Relaxed point defects in FeGe (Immm)

Each is one defect in a periodic cell, named by the atoms that it adds and removes. Nearby atoms may have rearranged, and its site needn't be the most stable one. Unless it was free, the lattice is the bulk crystal's, which may come from another functional.

As in place of one Fe atom (AsFe23Ge24, net moment 1.6 μB), relaxed in r2SCAN:
48
Lattice="4.9883 0 8.091 4.9883 0 -8.091 -4.9883 8.604 0" pbc="T T T"
Ge 4.858 0 -6.842
Fe 3.749 2.138 -6.042
Fe 1.273 6.455 -6.043
Ge 2.494 4.277 -5.329
Ge 2.494 1.303 -4
Ge 5.01 2.603 -4.035
Ge 0.021 6.001 -4.035
Ge 2.494 7.298 -3.998
Ge 2.494 4.326 -2.738
Fe 0 4.302 -2.133
Fe 4.988 4.302 -2.133
Fe 1.234 2.164 -2.037
Fe 3.754 2.164 -2.037
Fe 6.238 2.158 -1.989
Fe -1.234 6.44 -2.037
Fe 1.249 6.446 -1.989
Fe 3.739 6.446 -1.989
Fe 7.482 0 -1.881
Fe 2.494 0 -1.751
Ge 4.983 0 -1.335
Ge 2.494 2.239 -0.059
Ge -2.494 6.365 -0.059
Ge 7.482 1.615 0.032
Ge -0.082 2.994 0.014
Ge 5.07 2.994 0.014
Ge 0.082 5.609 0.014
Ge 4.907 5.609 0.014
Ge 2.494 6.989 0.032
As 2.494 0 1.223
Ge 5.118 0 1.249
Fe 7.482 0 2
Fe 1.273 2.149 2.048
Fe 3.715 2.149 2.048
Fe 6.228 2.138 2.049
Fe -1.273 6.455 2.048
Fe 1.24 6.466 2.049
Fe 3.749 6.466 2.049
Fe 0 4.302 2.143
Fe 4.988 4.302 2.143
Ge 2.494 4.327 2.762
Ge 2.494 1.306 4.093
Ge 4.967 2.603 4.056
Ge -0.021 6.001 4.056
Ge 2.494 7.301 4.091
Ge 2.494 4.278 5.353
Fe 3.739 2.158 6.102
Fe 1.234 6.44 6.054
Ge 4.994 0 6.756

As in place of one Ge atom (AsFe24Ge23, net moment 0.4 μB), relaxed in r2SCAN:
48
Lattice="4.9883 0 8.091 4.9883 0 -8.091 -4.9883 8.604 0" pbc="T T T"
As 4.988 0 -6.778
Fe 3.744 2.147 -6.071
Fe 1.244 6.457 -6.071
Ge 2.494 4.302 -5.345
Ge 2.488 1.315 -4.041
Ge 4.988 2.68 -4.042
Ge 0 5.924 -4.042
Ge 2.5 7.289 -4.041
Ge 2.494 4.302 -2.738
Fe 0 4.301 -2.113
Fe 4.988 4.303 -2.113
Fe 1.246 2.149 -2.015
Fe 3.741 2.152 -2.027
Fe 6.236 2.152 -2.027
Fe -1.248 6.452 -2.027
Fe 1.248 6.452 -2.027
Fe 3.742 6.455 -2.015
Fe 2.491 0 -1.925
Fe 7.485 0 -1.925
Ge 4.988 0 -1.307
Ge 2.507 1.645 -0.003
Ge 7.47 1.645 -0.003
Ge 0 3.001 -0.004
Ge 4.988 2.982 -0.001
Ge 0 5.622 -0.001
Ge 4.988 5.603 -0.004
Ge -2.482 6.959 -0.003
Ge 2.482 6.959 -0.003
Ge 4.988 0 1.298
Fe 2.488 0 1.932
Fe 7.488 0 1.932
Fe 1.244 2.147 2.02
Fe 3.738 2.149 2.026
Fe 6.239 2.149 2.026
Fe -1.25 6.455 2.026
Fe 1.25 6.455 2.026
Fe 3.744 6.457 2.02
Fe 0 4.299 2.111
Fe 4.988 4.305 2.111
Ge 2.494 4.302 2.746
Ge 4.988 2.672 4.047
Ge 0 5.932 4.047
Ge 2.5 1.315 4.05
Ge 2.488 7.289 4.05
Ge 2.494 4.302 5.353
Fe 3.742 2.149 6.076
Fe 1.246 6.455 6.076
Ge 4.988 0 6.736
